Relaxed structures: Pnma NiGe(001) on Pnnm FeAs2(010)

5 cells of NiGe(001) on 6 of FeAs2(010), with [100] along [100]; the film is strained by +0.3% and −1.4% in the plane and +0.8% along its normal. The learned potential PET-MAD placed the film on the substrate, for up to three pairs of terminations. DFT then relaxed up to 6 Å on each side of the interface, with the rest of the substrate held and the rest of the film rigid, and the same atoms of each slab alone.

The interface (96 As, 48 Fe, 40 Ge and 40 Ni atoms), relaxed in r2SCAN+rVV10:
224
Lattice="0 5.2411 0 -17.1813 0 0 0 0 48" pbc="T T F"
As -17.178 4.291 6.857
As -14.315 4.291 6.857
As -11.451 4.291 6.857
As -8.588 4.291 6.857
As -5.724 4.291 6.857
As -2.861 4.291 6.857
Fe -15.75 2.688 7.815
Fe -12.887 2.688 7.815
Fe -10.023 2.688 7.815
Fe -7.16 2.688 7.815
Fe -4.296 2.688 7.815
Fe -1.433 2.688 7.815
As -17.177 0.962 8.499
As -14.313 0.962 8.499
As -11.449 0.962 8.499
As -8.586 0.962 8.499
As -5.722 0.962 8.499
As -2.859 0.962 8.499
As -15.748 3.563 9.887
As -12.884 3.563 9.887
As -10.021 3.563 9.887
As -7.157 3.563 9.887
As -4.294 3.563 9.887
As -1.43 3.563 9.887
Fe -17.179 0.005 10.675
Fe -14.315 0.005 10.675
Fe -11.451 0.005 10.675
Fe -8.588 0.005 10.675
Fe -5.724 0.005 10.675
Fe -2.861 0.005 10.675
As -15.748 1.667 11.492
As -12.884 1.667 11.492
As -10.021 1.667 11.492
As -7.157 1.667 11.492
As -4.293 1.667 11.492
As -1.43 1.667 11.492
As -14.318 4.306 12.812
As -11.454 4.306 12.812
As -8.591 4.306 12.812
As -5.727 4.306 12.812
As -2.864 4.306 12.812
As 0 4.306 12.812
Fe -15.75 2.621 13.63
Fe -12.886 2.621 13.63
Fe -10.023 2.621 13.63
Fe -7.159 2.621 13.63
Fe -4.295 2.621 13.63
Fe -1.432 2.621 13.63
As -14.318 0.936 14.448
As -11.454 0.936 14.448
As -8.591 0.936 14.448
As -5.727 0.936 14.448
As -2.864 0.936 14.448
As 0 0.936 14.448
As -15.75 3.556 15.788
As -12.886 3.556 15.788
As -10.023 3.556 15.788
As -7.159 3.556 15.788
As -4.295 3.556 15.788
As -1.432 3.556 15.788
Fe -14.318 0 16.607
Fe -11.454 0 16.607
Fe -8.591 0 16.607
Fe -5.727 0 16.607
Fe -2.864 0 16.607
Fe 0 0 16.607
As -15.75 1.685 17.424
As -12.886 1.685 17.424
As -10.023 1.685 17.424
As -7.159 1.685 17.424
As -4.295 1.685 17.424
As -1.432 1.685 17.424
As -14.318 4.306 18.765
As -11.454 4.306 18.765
As -8.591 4.306 18.765
As -5.727 4.306 18.765
As -2.864 4.306 18.765
As 0 4.306 18.765
Fe -15.75 2.621 19.582
Fe -12.886 2.621 19.582
Fe -10.023 2.621 19.582
Fe -7.159 2.621 19.582
Fe -4.295 2.621 19.582
Fe -1.432 2.621 19.582
As -14.318 0.936 20.401
As -11.454 0.936 20.401
As -8.591 0.936 20.401
As -5.727 0.936 20.401
As -2.864 0.936 20.401
As 0 0.936 20.401
As -15.75 3.556 21.741
As -12.886 3.556 21.741
As -10.023 3.556 21.741
As -7.159 3.556 21.741
As -4.295 3.556 21.741
As -1.432 3.556 21.741
Fe -14.318 0 22.559
Fe -11.454 0 22.559
Fe -8.591 0 22.559
Fe -5.727 0 22.559
Fe -2.864 0 22.559
Fe 0 0 22.559
As -15.75 1.685 23.377
As -12.886 1.685 23.377
As -10.023 1.685 23.377
As -7.159 1.685 23.377
As -4.295 1.685 23.377
As -1.432 1.685 23.377
As -14.318 4.314 24.74
As -11.456 4.314 24.733
As -8.599 4.302 24.703
As -5.727 4.276 24.667
As -2.856 4.302 24.703
As 0.001 4.314 24.733
Fe -10.012 2.628 25.538
Fe -7.16 2.612 25.494
Fe -4.294 2.612 25.494
Fe -1.443 2.628 25.537
Fe -15.757 2.631 25.559
Fe -12.878 2.631 25.559
As -8.589 0.937 26.331
As -5.727 0.921 26.254
As -2.866 0.938 26.331
As -11.441 0.949 26.376
As -0.013 0.949 26.376
As -14.318 0.95 26.381
As -7.132 3.58 27.585
As -4.323 3.58 27.585
As -15.784 3.571 27.749
As -12.852 3.571 27.749
As -9.958 3.571 27.714
As -1.497 3.571 27.714
Fe -5.727 0.016 28.327
Fe -14.318 0.006 28.549
Fe -11.341 0.014 28.544
Fe -8.43 0.013 28.477
Fe -3.025 0.013 28.477
Fe -0.114 0.014 28.544
As -7.039 1.719 29.199
As -4.416 1.719 29.199
As -15.813 1.653 29.377
As -12.823 1.653 29.377
As -9.87 1.666 29.351
As -1.584 1.666 29.351
Ge -7.67 4.249 30.608
Ge -3.782 4.249 30.608
Ge -14.318 4.24 30.675
Ge -11.084 4.299 30.705
Ge -0.371 4.299 30.705
Ni -5.726 2.484 31.118
Ni -9.422 2.623 31.422
Ni -2.032 2.623 31.422
Ni -15.962 2.614 31.481
Ni -12.673 2.613 31.481
Ni -5.726 5.093 31.828
Ni -9.261 5.166 32.115
Ni -2.193 5.165 32.116
Ni -15.906 5.146 32.224
Ni -12.73 5.146 32.223
Ge -7.485 1.477 32.495
Ge -3.969 1.477 32.495
Ge -10.99 1.445 32.67
Ge -0.464 1.445 32.67
Ge -14.318 1.528 32.75
Ge -5.727 3.482 33.474
Ge -9.16 3.484 33.647
Ge -2.294 3.484 33.648
Ge -16.035 3.477 33.747
Ge -12.6 3.477 33.747
Ni -7.415 5.097 34.247
Ni -4.038 5.097 34.247
Ni -14.318 5.082 34.391
Ni -10.868 5.083 34.359
Ni -0.586 5.083 34.359
Ni -7.395 2.479 34.869
Ni -4.059 2.479 34.869
Ni -14.317 2.436 35.022
Ni -10.849 2.449 34.974
Ni -0.604 2.449 34.975
Ge -16.057 0.872 35.606
Ge -12.578 0.872 35.606
Ge -9.109 0.883 35.56
Ge -5.727 0.873 35.561
Ge -2.345 0.883 35.56
Ge -14.318 4.1 36.578
Ge -10.882 4.1 36.578
Ge -7.446 4.1 36.578
Ge -4.01 4.1 36.578
Ge -0.573 4.1 36.578
Ni -16.035 2.525 37.229
Ni -12.598 2.525 37.229
Ni -9.162 2.525 37.229
Ni -5.726 2.525 37.229
Ni -2.29 2.525 37.229
Ni -16.036 5.124 37.859
Ni -12.6 5.124 37.859
Ni -9.164 5.124 37.859
Ni -5.728 5.124 37.859
Ni -2.291 5.124 37.859
Ge -14.316 1.452 38.453
Ge -10.88 1.452 38.453
Ge -7.444 1.452 38.453
Ge -4.008 1.452 38.453
Ge -0.571 1.452 38.453
Ge -16.034 3.507 39.554
Ge -12.598 3.507 39.554
Ge -9.161 3.507 39.554
Ge -5.725 3.507 39.554
Ge -2.289 3.507 39.554
Ni -14.316 5.057 40.101
Ni -10.88 5.057 40.101
Ni -7.444 5.057 40.101
Ni -4.007 5.057 40.101
Ni -0.571 5.057 40.101
Ni -14.316 2.375 40.663
Ni -10.88 2.375 40.663
Ni -7.444 2.375 40.663
Ni -4.008 2.375 40.663
Ni -0.571 2.375 40.663
Ge -16.032 0.898 41.231
Ge -12.596 0.898 41.231
Ge -9.16 0.898 41.231
Ge -5.723 0.898 41.231
Ge -2.287 0.898 41.231

The strained slab of Pnma NiGe(001) alone (40 Ge and 40 Ni atoms), relaxed in r2SCAN+rVV10:
80
Lattice="0 5.2411 0 -17.1813 0 0 0 0 24" pbc="T T F"
Ge -10.798 3.75 6.707
Ge -4.095 3.754 6.712
Ge -7.447 4.362 6.797
Ge -14.258 4.218 7.007
Ge -0.63 4.207 7.014
Ni -12.66 2.596 7.501
Ni -8.873 2.64 7.534
Ni -6.021 2.641 7.535
Ni -2.236 2.595 7.502
Ni -16.024 2.608 7.569
Ni -12.271 5.126 7.951
Ni -9.395 5.112 7.992
Ni -5.502 5.112 7.996
Ni -2.615 5.127 7.953
Ni -16.036 5.125 8.162
Ge -7.448 1.188 8.53
Ge -14.267 1.359 8.532
Ge -0.616 1.367 8.528
Ge -10.804 1.613 8.586
Ge -4.09 1.611 8.585
Ge -16.036 3.465 9.742
Ge -12.577 3.549 9.66
Ge -9.168 3.539 9.694
Ge -5.723 3.537 9.695
Ge -2.314 3.548 9.66
Ni -14.309 5.08 10.311
Ni -10.876 5.12 10.293
Ni -4.015 5.12 10.293
Ni -0.583 5.082 10.307
Ni -7.445 5.066 10.362
Ni -14.273 2.458 10.939
Ni -10.891 2.468 10.937
Ni -7.446 2.461 10.928
Ni -3.999 2.468 10.938
Ni -0.618 2.458 10.938
Ge -16.037 0.891 11.562
Ge -12.591 0.871 11.588
Ge -9.17 0.891 11.584
Ge -5.721 0.891 11.584
Ge -2.3 0.871 11.587
Ge -14.319 4.102 12.575
Ge -10.883 4.102 12.575
Ge -7.446 4.102 12.575
Ge -4.01 4.102 12.575
Ge -0.574 4.102 12.575
Ni -16.035 2.527 13.226
Ni -12.599 2.527 13.226
Ni -9.162 2.527 13.226
Ni -5.726 2.527 13.226
Ni -2.29 2.527 13.226
Ni -16.037 5.126 13.856
Ni -12.6 5.126 13.856
Ni -9.164 5.126 13.856
Ni -5.728 5.126 13.856
Ni -2.292 5.126 13.856
Ge -14.317 1.453 14.449
Ge -10.88 1.453 14.449
Ge -7.444 1.453 14.449
Ge -4.008 1.453 14.449
Ge -0.572 1.453 14.449
Ge -16.034 3.509 15.551
Ge -12.598 3.509 15.551
Ge -9.162 3.509 15.551
Ge -5.726 3.509 15.551
Ge -2.289 3.509 15.551
Ni -14.317 5.059 16.098
Ni -10.88 5.059 16.098
Ni -7.444 5.059 16.098
Ni -4.008 5.059 16.098
Ni -0.572 5.059 16.098
Ni -14.317 2.377 16.66
Ni -10.88 2.377 16.66
Ni -7.444 2.377 16.66
Ni -4.008 2.377 16.66
Ni -0.572 2.377 16.66
Ge -16.033 0.9 17.227
Ge -12.596 0.9 17.227
Ge -9.16 0.9 17.227
Ge -5.724 0.9 17.227
Ge -2.288 0.9 17.227
